Relaxed structures from a DFT study of interstitial O in amorphous In-Zn oxide (In:Zn = 5:1)

They can include metastable forms and reference structures, such as a clean host or a free molecule. Learned potentials proposed many of the starting structures, and made any amorphous part.

A periodic cell (In60O103Zn12, charge -2), relaxed in HSE06:
175
Lattice="13.2563 0 0 0 13.2563 0 0 0 13.2563" pbc="T T T"
O 2.391 2.006 0.072
In 11.896 6.153 0.092
In 1.513 8.392 0.128
O 10.005 1.466 0.21
O 3.162 12.431 0.207
In 0.997 3.545 0.68
O 10.771 11.882 0.675
In 3.934 5.514 0.822
In 11.868 0.609 0.927
O 9.862 5.899 0.921
O 7.336 7.243 0.859
O 11.364 8.148 0.911
O 3.099 9.755 0.938
O 0.227 9.85 1.023
O 7.797 3.526 1.109
Zn 9.296 8.069 1.094
In 4.182 1.063 1.153
O 0.594 13.012 1.174
O 2.613 7.075 1.268
In 6.362 11.098 1.55
In 1.716 11.286 1.47
O 13.091 2.241 1.859
O 2.493 4.324 1.861
O 13.013 5.093 1.943
In 9.302 2.248 2.032
O 4.918 2.899 2.085
O 5.324 12.856 2.346
In 3.762 8.509 2.444
O 4.821 6.542 2.529
Zn 1.427 5.982 2.596
O 8.013 11.766 2.599
O 10.632 0.634 2.723
In 10.095 11.719 2.746
O 5.691 9.451 2.777
O 2.951 1.189 2.871
In 6.787 7.186 2.928
In 12.243 8.553 2.868
In 6.638 3.593 2.977
In 9.694 5.743 3.03
O 8.797 7.762 2.996
In 0.913 0.735 3.063
O 10.345 3.744 3.103
O 0.767 7.711 3.075
O 10.637 9.777 3.144
O 7.684 1.806 3.281
In 12.378 3.642 3.324
O 7.688 5.301 3.415
O 2.537 11.206 3.362
In 3.404 3.345 3.487
O 12.879 12.366 3.626
In 7.022 13.169 3.762
O 11.173 6.978 4.073
In 3.835 12.811 4.105
O 2.499 5.308 4.265
O 3.208 8.277 4.399
O 12.944 1.867 4.471
O 5.156 4.236 4.51
In 11.471 0.325 4.737
In 4.207 6.457 4.699
In 9.575 8.707 4.676
In 0.956 11.263 4.794
O 10.16 12.041 4.811
O 6.066 7.471 4.9
Zn 1.353 8.028 4.893
O 13.09 9.413 4.944
O 5.564 11.76 4.865
In 5.871 9.63 4.958
O 1.929 13.162 4.988
O 2.27 2.774 5.215
O 12.685 4.554 5.257
O 7.929 9.854 5.284
O 4.769 0.921 5.569
O 7.84 0.072 5.662
In 1.473 4.655 5.958
In 11.785 6.425 6.024
In 0.883 1.238 6.144
O 8.053 3.693 6.084
O 10.584 1.704 6.154
O 9.566 7.026 6.2
In 6.149 4.632 6.251
In 8.957 11.405 6.34
O 0.975 6.661 6.36
Zn 11.691 3.316 6.511
O 4.672 9.272 6.626
O 10.28 9.659 6.573
O 12.706 12.927 6.571
In 8.533 1.79 6.705
In 3.639 2.217 6.705
O 1.397 10.665 6.737
In 5.958 12.851 6.747
O 4.359 6.064 6.813
In 12.39 9.712 6.892
In 8.957 5.222 7.175
O 10.989 4.877 7.423
O 13.03 2.372 7.523
O 7.053 6.015 7.473
O 5.092 3.39 7.561
O 12.151 7.765 7.593
O 2.317 3.843 7.711
In 5.571 7.64 7.659
O 7.391 11.624 7.74
O 2.369 0.956 7.796
In 9.12 8.282 7.831
In 3.16 10.168 7.821
In 11.374 0.652 7.982
O 7.001 1.063 7.989
O 4.658 11.803 8.064
Zn 0.648 12.129 8.071
O 10.069 12.139 8.172
In 0.768 7.118 8.406
O 7.182 8.727 8.352
In 3.823 4.97 8.605
O 9.578 1.51 8.685
O 12.613 10.688 8.713
O 7.761 3.754 9.017
O 1.745 8.801 9.048
In 1.13 2.025 9.126
O 9.263 6.319 9.08
In 6.207 10.49 9.101
In 6.072 2.517 9.208
O 4.571 9.134 9.222
O 2.127 11.499 9.245
In 8.354 12.972 9.227
O 12.951 0.37 9.329
O 13.091 5.739 9.573
O 5.318 6.238 9.556
O 9.756 9.092 9.593
In 3.658 12.869 9.617
In 11.105 5.431 9.679
O 2.48 6.247 9.692
In 7.339 5.667 9.845
In 10.803 10.8 9.764
O 5.191 0.932 10.059
O 4.574 3.735 10.257
In 9.027 2.736 10.433
O 10.92 3.49 10.42
In 3.376 8.008 10.425
In 0.77 10.262 10.419
O 7.661 11.277 10.387
O 2.432 0.962 10.689
O 1.095 3.276 10.692
O 8.055 0.934 11.021
O 4.855 11.704 10.992
O 10.443 12.449 11.011
Zn 12.306 13.006 11.06
In 1.133 5.355 11.202
In 9.507 7.939 11.238
O 12.043 9.765 11.233
Zn 12.429 2.909 11.439
Zn 4.727 5.461 11.393
O 10.797 6.411 11.532
O 7.649 6.967 11.485
Zn 6.078 0.045 11.621
In 3.384 2.653 11.574
O 7.815 4.062 11.616
O 2.356 9.43 11.669
O 0.481 11.864 11.747
O 4.428 7.331 12.105
Zn 7.659 10.525 12.147
O 12.723 1.21 12.315
O 2.91 4.709 12.295
O 0.44 6.966 12.42
In 1.499 0.255 12.492
In 3.979 10.657 12.486
O 12.918 4.392 12.6
In 9.172 13.075 12.553
O 5.21 1.655 12.675
Zn 6.181 7.872 12.693
O 9.221 9.387 12.759
Zn 6.451 3.097 12.954
O 5.683 4.952 13.07
O 5.96 9.884 13.066
O 7.305 12.302 13.068
In 7.992 5.411 13.233
In 11.61 10.067 13.198
